Relaxed structures from a DFT study of an S vacancy near the interface of amorphous HfO2 on monolayer MoS2

They can include metastable forms and reference structures, such as a clean host or a free molecule. Learned potentials proposed many of the starting structures, and made any amorphous part.

A reaction's end (H8Hf46Mo16O96S31), relaxed in r2SCAN+rVV10:
197
Lattice="12.6898 0 0 0 10.9897 0 0 0 19.6023" pbc="T T T"
S 1.341 1.354 1.52
S 4.482 1.382 1.473
S 7.648 1.359 1.49
S 2.93 4.122 1.537
S 6.05 4.123 1.496
S 9.272 4.109 1.526
S 12.452 4.113 1.535
S 1.348 6.874 1.536
S 7.656 6.878 1.515
S 10.858 6.86 1.507
S 9.266 9.644 1.541
S 12.458 9.628 1.518
S 2.917 9.653 1.508
S 6.087 9.652 1.527
S 10.859 1.376 1.559
S 4.477 6.891 1.561
Mo 2.955 0.489 3.049
Mo 6.033 0.499 3.037
Mo 4.504 3.158 3.041
Mo 7.643 3.198 3.045
Mo 12.449 0.448 3.103
Mo 9.236 0.472 3.087
Mo 1.358 3.187 3.093
Mo 10.857 3.213 3.102
Mo 2.925 5.949 3.11
Mo 6.076 5.954 3.078
Mo 9.248 5.958 3.061
Mo 12.45 5.954 3.082
Mo 1.35 8.711 3.083
Mo 4.503 8.743 3.085
Mo 7.658 8.712 3.075
Mo 10.868 8.696 3.059
S 1.392 1.362 4.631
S 7.582 1.397 4.621
S 2.969 4.055 4.648
S 6.06 4.069 4.609
S 9.23 4.127 4.621
S 12.456 4.13 4.644
S 4.515 6.893 4.647
S 7.664 6.876 4.627
S 10.834 6.862 4.608
S 9.264 9.595 4.595
S 12.451 9.592 4.626
S 2.953 9.683 4.636
S 6.055 9.693 4.636
S 10.823 1.373 4.654
S 1.345 6.873 4.657
H 9.019 10.116 6.686
H 11.229 7.441 7.001
H 9.013 3.41 7.15
O 2.479 2.039 7.217
O 12.056 2.582 7.331
O 11.886 10.67 7.266
H 6.281 5.434 7.426
O 12.118 7.519 7.371
O 9.135 10.802 7.354
Hf 10.714 1.204 7.547
O 6.693 6.308 7.547
O 1.584 4.768 7.602
O 3.63 6.628 7.62
O 5.317 3.885 7.78
O 4.296 9.798 7.815
O 8.939 2.815 7.917
O 1.892 9.783 7.955
O 5.158 1.095 8.248
Hf 3.087 0.52 8.311
Hf 1.032 2.858 8.335
Hf 3.585 4.736 8.265
O 11.006 4.991 8.34
Hf 12.646 9.295 8.404
O 7.554 8.981 8.473
Hf 0.091 5.824 8.561
Hf 3.243 8.226 8.632
Hf 6.579 2.595 8.651
Hf 5.968 10.216 8.842
O 1.286 7.515 9.054
O 7.488 0.68 9.246
O 1.028 1.115 9.292
Hf 7.192 7.047 9.257
O 10.46 0.72 9.444
O 9.103 6.436 9.42
O 10.694 8.852 9.407
Hf 9.089 10.066 9.405
O 2.969 3.202 9.573
O 7.463 4.408 9.553
Hf 9.597 4.404 9.607
O 5.285 8.09 9.572
O 0.581 4.263 9.898
O 3.691 5.56 10.149
O 3.156 0.181 10.315
O 12.182 6.55 10.44
O 0.431 9.707 10.356
O 5.937 2.544 10.515
O 11.115 3.195 10.576
O 3.046 8.295 10.763
O 8.431 8.543 10.847
O 5.779 10.579 10.776
Hf 10.204 7.357 10.937
O 8.55 2.658 11.008
O 6.491 6.231 11.091
Hf 1.155 0.525 11.187
Hf 0.869 7.938 11.174
Hf 10.303 1.573 11.321
Hf 4.608 6.973 11.299
O 8.867 10.937 11.314
Hf 7.094 1.07 11.423
Hf 2.929 4.001 11.434
O 10.248 5.343 11.378
Hf 6.837 4.168 11.55
Hf 12.192 4.679 11.631
Hf 4.027 10.192 11.854
O 1.505 5.442 11.958
O 1.782 2.307 12.085
O 11.634 8.269 12.126
O 12.04 0.765 12.2
O 4.873 4.267 12.271
O 5.232 8.609 12.483
O 2.063 10.25 12.487
Hf 8.257 9.306 12.76
O 4.532 0.629 13.049
O 6.852 2.444 13.035
O 8.192 4.689 13.028
O 9.278 7.401 12.987
O 1.504 7.893 13.033
O 3.754 6.562 13.142
O 7.131 10.888 13.179
O 9.806 1.701 13.302
O 12.306 3.586 13.364
O 9.953 9.841 13.522
O 12.195 6.16 13.645
O 2.781 4.033 13.675
Hf 1.788 6.081 13.986
Hf 11.181 0.364 14.14
Hf 1.325 2.603 14.136
Hf 11.06 7.949 14.058
O 6.025 5.967 14.191
Hf 8.537 3.029 14.279
Hf 5.032 7.764 14.333
Hf 5.897 0.898 14.445
Hf 4.641 4.48 14.437
Hf 8.059 6.297 14.389
O 7.192 8.329 14.393
Hf 1.604 9.461 14.381
O 12.255 9.595 14.554
O 1.711 0.548 14.664
O 3.559 9.11 14.834
O 4.791 2.517 15.129
O 10.001 6.18 15.131
Hf 11.571 4.79 15.168
O 12.448 1.769 15.347
O 0.941 4.572 15.318
O 1.373 7.542 15.378
O 7.528 1.8 15.533
O 10.189 3.281 15.461
O 7.818 4.541 15.509
O 3.438 5.833 15.473
O 5.713 10.309 15.659
O 10.186 0.547 15.814
O 9.925 8.725 15.878
O 2.269 2.604 16.104
O 11.993 6.566 16.402
O 5.251 7.81 16.363
O 7.858 6.943 16.473
O 5.295 4.518 16.597
Hf 7.09 8.908 16.583
O 1.645 9.686 16.642
Hf 1.283 0.73 16.713
Hf 3.901 9.524 16.843
Hf 11.229 2.102 17.037
Hf 4.238 2.471 17.092
Hf 10.175 7.123 17.105
O 11.838 4.102 17.157
Hf 0.829 7.742 17.243
O 8.083 10.541 17.165
O 3.347 0.541 17.293
Hf 1.231 3.997 17.287
Hf 7.205 5.083 17.325
O 12.078 0.134 17.41
Hf 3.811 6.003 17.442
Hf 10.264 10.196 17.356
Hf 7.753 1.568 17.501
O 1.631 5.937 17.846
O 3.072 7.928 17.801
O 5.806 1.576 17.909
O 11.61 8.476 17.932
O 0.55 2.227 18.01
O 3.256 4.012 18.046
O 7.826 3.45 18.146
O 5.657 9.458 18.135
O 9.752 1.291 18.195
O 9.177 5.67 18.225
O 8.956 8.518 18.252
O 5.679 6.114 18.511
H 5.849 10.334 18.504
H 9.553 4.882 18.634
H 5.843 6.928 19.004
H 8.834 8.345 19.19

A reaction's end (H10Hf46Mo16O96S31), relaxed in HSE06+D3(BJ):
199
Lattice="12.6898 0 0 0 10.9897 0 0 0 19.6023" pbc="T T T"
S 4.469 1.442 1.437
S 1.321 1.41 1.489
S 7.643 1.416 1.464
S 10.846 1.438 1.542
S 2.913 4.186 1.499
S 6.038 4.185 1.469
S 9.26 4.17 1.514
S 12.428 4.173 1.514
S 1.324 6.933 1.509
S 7.647 6.937 1.498
S 10.84 6.918 1.498
S 4.464 6.951 1.527
S 2.894 9.712 1.471
S 6.079 9.708 1.491
S 9.252 9.7 1.525
S 12.435 9.689 1.499
Mo 2.939 0.548 2.988
Mo 9.227 0.53 3.046
Mo 6.021 0.554 2.975
Mo 1.343 3.247 3.038
Mo 4.486 3.222 2.98
Mo 7.627 3.255 3.002
Mo 6.059 6.016 3.031
Mo 9.232 6.016 3.031
Mo 12.433 6.012 3.043
Mo 1.331 8.771 3.034
Mo 4.486 8.805 3.026
Mo 7.643 8.771 3.034
Mo 10.851 8.756 3.026
Mo 12.436 0.508 3.062
Mo 10.841 3.269 3.068
Mo 2.907 6.012 3.054
S 7.57 1.449 4.546
S 6.039 4.135 4.536
S 9.244 9.657 4.54
S 1.389 1.426 4.56
S 10.813 1.427 4.599
S 2.95 4.119 4.566
S 9.21 4.18 4.566
S 12.448 4.184 4.581
S 1.333 6.934 4.586
S 7.641 6.936 4.569
S 10.822 6.922 4.556
S 4.492 6.958 4.573
S 2.939 9.745 4.558
S 12.441 9.653 4.566
S 6.034 9.753 4.559
H 4.82 1.565 5.551
H 4.755 1.798 6.255
H 9.024 10.12 6.669
H 11.273 7.424 6.931
H 9.006 3.399 7.143
O 2.462 2.015 7.236
O 12.047 2.564 7.337
O 12.134 7.509 7.348
O 11.87 10.652 7.258
O 9.127 10.79 7.348
H 6.291 5.426 7.448
Hf 10.708 1.19 7.542
O 1.584 4.755 7.619
O 6.718 6.288 7.561
O 3.622 6.611 7.65
O 5.31 3.869 7.809
O 4.282 9.798 7.834
O 8.944 2.807 7.905
O 1.878 9.77 7.956
Hf 3.058 0.505 8.337
O 5.131 1.086 8.33
Hf 1.022 2.85 8.34
Hf 3.579 4.724 8.297
O 10.991 5.005 8.337
Hf 12.631 9.281 8.398
O 7.539 8.984 8.489
Hf 0.083 5.816 8.565
Hf 3.226 8.221 8.629
Hf 6.57 2.585 8.684
Hf 5.948 10.213 8.867
O 1.267 7.515 9.057
O 7.476 0.666 9.258
O 1.036 1.109 9.307
Hf 7.189 7.056 9.263
O 10.447 0.709 9.438
O 9.084 6.417 9.439
O 10.686 8.834 9.401
Hf 9.084 10.055 9.403
O 2.941 3.202 9.595
O 7.477 4.357 9.573
Hf 9.603 4.396 9.606
O 5.28 8.083 9.574
O 0.531 4.25 9.88
O 3.704 5.523 10.184
O 3.145 0.157 10.339
O 12.193 6.539 10.45
O 0.42 9.703 10.351
O 5.941 2.529 10.549
O 11.092 3.182 10.591
O 3.04 8.273 10.748
O 5.777 10.556 10.8
Hf 10.208 7.341 10.934
O 8.44 8.529 10.852
O 8.542 2.623 11.041
O 6.477 6.205 11.075
Hf 1.157 0.508 11.197
Hf 0.863 7.944 11.173
Hf 10.296 1.553 11.326
Hf 4.604 6.971 11.291
O 8.866 10.915 11.315
Hf 7.095 1.051 11.442
O 10.257 5.335 11.372
Hf 2.959 3.969 11.471
Hf 6.847 4.147 11.57
Hf 12.194 4.661 11.633
Hf 4.027 10.186 11.878
O 1.509 5.377 11.97
O 1.796 2.279 12.104
O 11.633 8.251 12.123
O 12.038 0.752 12.2
O 4.894 4.218 12.307
O 5.206 8.585 12.494
O 2.057 10.217 12.488
Hf 8.268 9.288 12.765
O 8.199 4.669 13.045
O 9.28 7.389 12.991
O 1.514 7.859 13.025
O 4.547 0.62 13.059
O 6.866 2.417 13.059
O 3.762 6.519 13.13
O 7.137 10.864 13.187
O 9.814 1.681 13.307
O 12.316 3.571 13.367
O 9.959 9.82 13.525
O 2.794 4.005 13.693
O 12.201 6.142 13.655
Hf 1.792 6.054 13.981
Hf 11.189 0.345 14.137
Hf 1.326 2.582 14.142
Hf 11.062 7.936 14.051
O 6.035 5.944 14.195
Hf 8.552 3.011 14.289
Hf 5.022 7.723 14.332
Hf 4.652 4.459 14.448
Hf 8.069 6.282 14.403
O 7.189 8.307 14.389
Hf 1.606 9.43 14.382
Hf 5.913 0.888 14.453
O 12.262 9.577 14.533
O 1.705 0.517 14.667
O 3.563 9.085 14.831
O 4.802 2.494 15.146
O 10.017 6.177 15.136
Hf 11.583 4.775 15.174
O 12.455 1.745 15.344
O 0.95 4.545 15.319
O 1.358 7.518 15.37
O 7.541 1.784 15.545
O 10.204 3.268 15.457
O 7.834 4.531 15.518
O 3.454 5.832 15.464
O 5.715 10.297 15.664
O 10.201 0.525 15.813
O 9.972 8.701 15.88
O 2.27 2.57 16.105
O 12.007 6.509 16.442
O 5.248 7.8 16.358
O 7.859 6.94 16.48
O 5.3 4.507 16.596
Hf 7.072 8.9 16.573
O 1.655 9.657 16.637
Hf 1.29 0.701 16.709
Hf 3.898 9.494 16.839
Hf 11.242 2.072 17.032
Hf 4.241 2.432 17.099
Hf 10.2 7.109 17.114
O 11.852 4.059 17.154
Hf 0.843 7.705 17.244
O 8.091 10.51 17.166
O 3.347 0.513 17.297
Hf 1.236 3.964 17.286
Hf 7.214 5.067 17.328
O 12.086 0.114 17.41
Hf 3.814 5.971 17.439
Hf 10.279 10.175 17.351
Hf 7.763 1.543 17.511
O 1.652 5.9 17.846
O 3.071 7.897 17.796
O 5.814 1.55 17.913
O 11.647 8.449 17.93
O 0.562 2.195 18.005
O 3.263 3.978 18.034
O 7.825 3.428 18.139
O 5.651 9.447 18.129
O 9.758 1.265 18.187
O 9.183 5.651 18.218
O 9.018 8.51 18.269
O 5.678 6.086 18.51
H 5.834 10.328 18.479
H 9.554 4.867 18.629
H 5.838 6.877 19.03
H 8.911 8.365 19.209

A reaction's end (H10Hf46Mo16O96S31), relaxed in HSE06+D3(BJ):
199
Lattice="12.6898 0 0 0 10.9897 0 0 0 19.6023" pbc="T T T"
S 2.698 4.124 1.511
S 5.983 4.13 1.489
S 1.156 6.875 1.52
S 4.329 6.867 1.515
S 7.543 6.882 1.522
S 10.7 6.861 1.536
S 2.748 9.634 1.51
S 5.949 9.63 1.534
S 12.284 9.641 1.541
S 1.192 1.345 1.573
S 4.336 1.375 1.555
S 7.494 1.352 1.566
S 10.7 1.376 1.612
S 9.125 4.097 1.575
S 12.281 4.095 1.57
S 9.111 9.652 1.58
Mo 4.347 3.286 3.008
Mo 2.748 5.952 3.048
Mo 5.943 5.957 3.035
Mo 4.348 8.698 3.041
Mo 2.818 0.396 3.084
Mo 5.857 0.393 3.084
Mo 12.3 0.445 3.121
Mo 9.082 0.467 3.121
Mo 1.195 3.193 3.107
Mo 7.498 3.207 3.083
Mo 10.702 3.21 3.132
Mo 9.106 5.954 3.074
Mo 12.287 5.95 3.077
Mo 1.184 8.696 3.065
Mo 7.507 8.696 3.078
Mo 10.711 8.694 3.072
H 4.354 0.504 4.154
H 4.339 2.251 4.326
S 1.25 1.341 4.619
S 7.421 1.368 4.619
S 2.796 4.133 4.6
S 5.911 4.143 4.581
S 9.084 4.132 4.632
S 12.305 4.138 4.639
S 1.193 6.864 4.603
S 4.351 6.864 4.571
S 7.507 6.863 4.597
S 10.69 6.862 4.604
S 2.785 9.579 4.615
S 5.903 9.581 4.628
S 9.104 9.582 4.593
S 12.301 9.581 4.608
S 10.683 1.366 4.66
H 9.033 10.124 6.681
H 11.283 7.429 6.963
H 9.037 3.401 7.139
O 2.508 2.023 7.207
O 12.087 2.57 7.329
O 11.922 10.67 7.265
O 12.158 7.517 7.351
O 9.18 10.785 7.361
Hf 10.748 1.197 7.546
H 6.325 5.43 7.457
O 1.622 4.768 7.612
O 6.75 6.294 7.565
O 3.658 6.625 7.647
O 5.353 3.888 7.806
O 4.324 9.804 7.82
O 8.975 2.812 7.905
O 1.921 9.783 7.95
O 5.192 1.093 8.25
Hf 3.111 0.519 8.312
Hf 1.069 2.858 8.322
Hf 3.621 4.737 8.29
O 11.03 5.011 8.333
Hf 12.674 9.289 8.397
O 7.582 8.99 8.485
Hf 0.121 5.823 8.561
Hf 3.266 8.235 8.627
Hf 6.61 2.593 8.663
Hf 5.995 10.224 8.847
O 1.305 7.526 9.05
O 7.517 0.674 9.253
O 1.084 1.123 9.294
Hf 7.229 7.061 9.264
O 10.488 0.713 9.443
O 9.127 6.428 9.437
O 10.73 8.841 9.404
Hf 9.127 10.059 9.406
O 2.985 3.211 9.581
O 7.517 4.372 9.569
Hf 9.641 4.404 9.604
O 5.319 8.091 9.569
O 0.573 4.254 9.872
O 3.744 5.533 10.179
O 3.193 0.17 10.318
O 0.463 9.714 10.347
O 12.234 6.545 10.447
O 5.979 2.535 10.528
O 11.131 3.19 10.585
O 3.079 8.284 10.745
O 5.814 10.569 10.779
Hf 10.249 7.347 10.934
O 8.48 8.536 10.852
O 8.581 2.635 11.034
O 6.515 6.215 11.076
Hf 1.2 0.522 11.184
Hf 0.902 7.952 11.17
Hf 10.335 1.563 11.323
Hf 4.644 6.981 11.287
O 8.905 10.925 11.315
Hf 7.132 1.059 11.429
O 10.298 5.342 11.371
Hf 3 3.978 11.462
Hf 6.885 4.153 11.562
Hf 12.237 4.667 11.625
Hf 4.068 10.199 11.861
O 1.551 5.388 11.963
O 1.838 2.291 12.096
O 11.676 8.261 12.12
O 12.082 0.765 12.192
O 4.934 4.226 12.3
O 5.245 8.599 12.487
O 2.101 10.234 12.478
Hf 8.312 9.301 12.763
O 4.588 0.634 13.043
O 6.907 2.426 13.048
O 8.234 4.681 13.041
O 9.324 7.399 12.991
O 1.559 7.872 13.019
O 3.807 6.53 13.131
O 7.172 10.871 13.176
O 9.856 1.693 13.304
O 12.36 3.582 13.362
O 10.002 9.833 13.524
O 2.835 4.017 13.686
O 12.245 6.155 13.655
Hf 1.832 6.065 13.977
Hf 11.234 0.358 14.131
Hf 1.37 2.594 14.136
Hf 11.106 7.947 14.051
O 6.077 5.959 14.198
Hf 8.592 3.023 14.284
Hf 5.066 7.74 14.327
Hf 5.951 0.901 14.439
Hf 4.692 4.475 14.445
Hf 8.111 6.293 14.403
O 7.232 8.319 14.387
Hf 1.65 9.444 14.373
O 12.307 9.591 14.525
O 1.75 0.531 14.661
O 3.605 9.097 14.826
O 4.846 2.509 15.14
O 10.06 6.188 15.136
Hf 11.626 4.786 15.171
O 12.499 1.757 15.34
O 0.993 4.554 15.316
O 1.398 7.531 15.363
O 7.581 1.793 15.537
O 10.245 3.28 15.452
O 7.878 4.545 15.517
O 3.491 5.838 15.467
O 5.757 10.31 15.653
O 10.245 0.536 15.807
O 10.025 8.71 15.879
O 2.316 2.584 16.1
O 12.051 6.516 16.442
O 5.287 7.814 16.355
O 7.904 6.958 16.486
O 5.343 4.52 16.595
Hf 7.106 8.915 16.568
O 1.699 9.67 16.63
Hf 1.336 0.714 16.705
Hf 3.936 9.506 16.834
Hf 11.285 2.083 17.028
Hf 4.287 2.446 17.095
Hf 10.248 7.119 17.117
O 11.896 4.067 17.151
Hf 0.89 7.716 17.24
O 8.136 10.515 17.161
O 3.39 0.526 17.291
Hf 1.282 3.975 17.284
Hf 7.259 5.079 17.329
Hf 10.328 10.185 17.345
O 12.131 0.126 17.407
Hf 3.857 5.982 17.442
Hf 7.804 1.55 17.502
O 1.698 5.91 17.845
O 3.112 7.911 17.794
O 5.856 1.557 17.914
O 11.703 8.458 17.927
O 0.609 2.206 18.002
O 3.309 3.988 18.036
O 7.866 3.434 18.131
O 5.691 9.475 18.125
O 9.799 1.275 18.181
O 9.228 5.657 18.221
O 9.092 8.528 18.284
O 5.72 6.093 18.513
H 5.868 10.364 18.457
H 9.599 4.869 18.622
H 5.889 6.865 19.055
H 9.009 8.408 19.23

A reaction's end (H8Hf46Mo16O96S31), relaxed in HSE06+D3(BJ):
197
Lattice="12.6898 0 0 0 10.9897 0 0 0 19.6023" pbc="T T T"
S 1.272 1.333 1.537
S 7.584 1.339 1.522
S 4.418 1.364 1.502
S 2.865 4.102 1.544
S 5.983 4.106 1.518
S 10.787 6.849 1.538
S 1.275 6.858 1.548
S 7.592 6.866 1.542
S 2.844 9.64 1.522
S 6.022 9.638 1.545
S 12.381 9.615 1.543
S 10.787 1.36 1.587
S 9.203 4.098 1.553
S 12.379 4.098 1.553
S 4.414 6.874 1.568
S 9.192 9.625 1.578
Mo 2.884 0.471 3.049
Mo 5.967 0.48 3.043
Mo 4.435 3.146 3.04
Mo 12.383 0.433 3.106
Mo 9.169 0.456 3.099
Mo 1.29 3.171 3.083
Mo 7.575 3.182 3.051
Mo 10.789 3.199 3.104
Mo 2.856 5.934 3.093
Mo 6.008 5.938 3.076
Mo 9.18 5.944 3.071
Mo 12.382 5.939 3.08
Mo 1.278 8.695 3.077
Mo 4.432 8.727 3.075
Mo 7.586 8.695 3.085
Mo 10.798 8.682 3.071
S 1.327 1.352 4.61
S 7.515 1.382 4.607
S 10.763 1.361 4.638
S 2.894 4.047 4.613
S 5.989 4.056 4.589
S 9.162 4.111 4.606
S 12.394 4.115 4.618
S 10.772 6.846 4.598
S 1.281 6.857 4.625
S 4.44 6.877 4.615
S 7.591 6.857 4.612
S 9.191 9.579 4.589
S 12.387 9.578 4.608
S 2.882 9.661 4.608
S 5.978 9.671 4.616
H 9.04 10.131 6.677
H 11.271 7.444 6.955
H 9.021 3.414 7.136
O 2.484 2.04 7.215
O 12.065 2.584 7.332
O 11.895 10.678 7.261
O 12.142 7.531 7.351
O 9.152 10.803 7.353
Hf 10.727 1.21 7.543
H 6.3 5.445 7.457
O 1.601 4.779 7.612
O 6.727 6.309 7.563
O 3.634 6.637 7.648
O 5.33 3.904 7.803
O 4.303 9.816 7.822
O 8.956 2.826 7.902
O 1.9 9.796 7.949
Hf 3.09 0.531 8.31
O 5.169 1.107 8.251
Hf 1.045 2.871 8.328
Hf 3.597 4.749 8.292
O 11.01 5.025 8.332
Hf 12.654 9.304 8.396
O 7.561 9.003 8.484
Hf 0.101 5.837 8.561
Hf 3.245 8.247 8.627
Hf 6.587 2.607 8.661
Hf 5.974 10.238 8.844
O 1.285 7.539 9.052
O 7.496 0.689 9.25
O 1.057 1.134 9.296
Hf 7.206 7.074 9.263
O 10.466 0.727 9.439
O 9.104 6.441 9.435
O 10.707 8.855 9.401
Hf 9.105 10.074 9.403
O 2.963 3.224 9.584
O 7.495 4.385 9.566
Hf 9.62 4.418 9.601
O 5.298 8.103 9.569
O 0.553 4.27 9.874
O 3.721 5.547 10.18
O 3.17 0.183 10.316
O 0.442 9.727 10.347
O 12.211 6.559 10.447
O 5.957 2.549 10.527
O 11.11 3.204 10.583
O 3.058 8.298 10.746
O 5.793 10.583 10.777
Hf 10.227 7.362 10.932
O 8.459 8.551 10.851
O 8.559 2.648 11.033
O 6.494 6.227 11.075
Hf 1.177 0.534 11.185
Hf 0.88 7.965 11.17
Hf 10.313 1.577 11.321
Hf 4.623 6.994 11.288
O 8.883 10.939 11.312
Hf 7.111 1.073 11.428
O 10.275 5.356 11.369
Hf 2.976 3.992 11.463
Hf 6.863 4.166 11.56
Hf 12.214 4.682 11.626
Hf 4.047 10.211 11.858
O 1.528 5.403 11.965
O 1.815 2.304 12.097
O 11.653 8.274 12.119
O 12.059 0.778 12.192
O 4.912 4.241 12.3
O 5.224 8.612 12.487
O 2.08 10.247 12.478
Hf 8.289 9.313 12.762
O 4.565 0.645 13.042
O 6.883 2.439 13.046
O 8.211 4.694 13.04
O 9.3 7.413 12.99
O 1.536 7.885 13.02
O 3.785 6.545 13.132
O 7.15 10.885 13.174
O 9.833 1.706 13.302
O 12.336 3.595 13.361
O 9.98 9.846 13.522
O 2.812 4.03 13.686
O 12.221 6.167 13.653
Hf 1.81 6.079 13.978
Hf 11.083 7.96 14.05
Hf 11.211 0.371 14.13
Hf 1.347 2.607 14.136
O 6.053 5.973 14.198
Hf 8.569 3.036 14.282
Hf 5.045 7.755 14.327
Hf 5.928 0.912 14.439
Hf 4.669 4.488 14.445
Hf 8.088 6.306 14.402
O 7.209 8.332 14.387
Hf 1.627 9.457 14.373
O 12.284 9.604 14.525
O 1.727 0.543 14.661
O 3.581 9.108 14.829
O 4.822 2.521 15.139
O 10.036 6.201 15.134
Hf 11.602 4.799 15.17
O 12.475 1.77 15.339
O 0.968 4.568 15.314
O 1.374 7.544 15.364
O 7.558 1.807 15.534
O 10.221 3.292 15.451
O 7.853 4.556 15.516
O 3.466 5.849 15.467
O 5.734 10.321 15.653
O 10.222 0.549 15.806
O 9.999 8.724 15.876
O 2.291 2.596 16.099
O 12.026 6.531 16.44
O 5.265 7.826 16.357
O 7.88 6.969 16.483
O 5.319 4.532 16.594
Hf 7.085 8.927 16.571
O 1.675 9.682 16.631
Hf 1.311 0.727 16.704
Hf 3.914 9.518 16.837
Hf 11.261 2.096 17.027
Hf 4.262 2.459 17.094
O 11.871 4.081 17.149
Hf 10.221 7.132 17.115
Hf 0.864 7.729 17.239
O 8.112 10.533 17.159
O 3.366 0.539 17.291
Hf 1.257 3.988 17.282
Hf 7.234 5.092 17.328
Hf 10.302 10.198 17.342
O 12.107 0.139 17.406
Hf 3.832 5.994 17.44
Hf 7.781 1.566 17.5
O 1.672 5.923 17.845
O 3.088 7.922 17.795
O 5.833 1.572 17.909
O 11.673 8.472 17.927
O 0.584 2.219 18.002
O 3.282 4.001 18.035
O 7.84 3.45 18.135
O 5.668 9.485 18.127
O 9.776 1.291 18.18
O 9.203 5.672 18.22
O 9.054 8.54 18.274
O 5.694 6.101 18.518
H 5.845 10.371 18.467
H 9.573 4.885 18.626
H 5.859 6.877 19.058
H 8.968 8.427 19.221
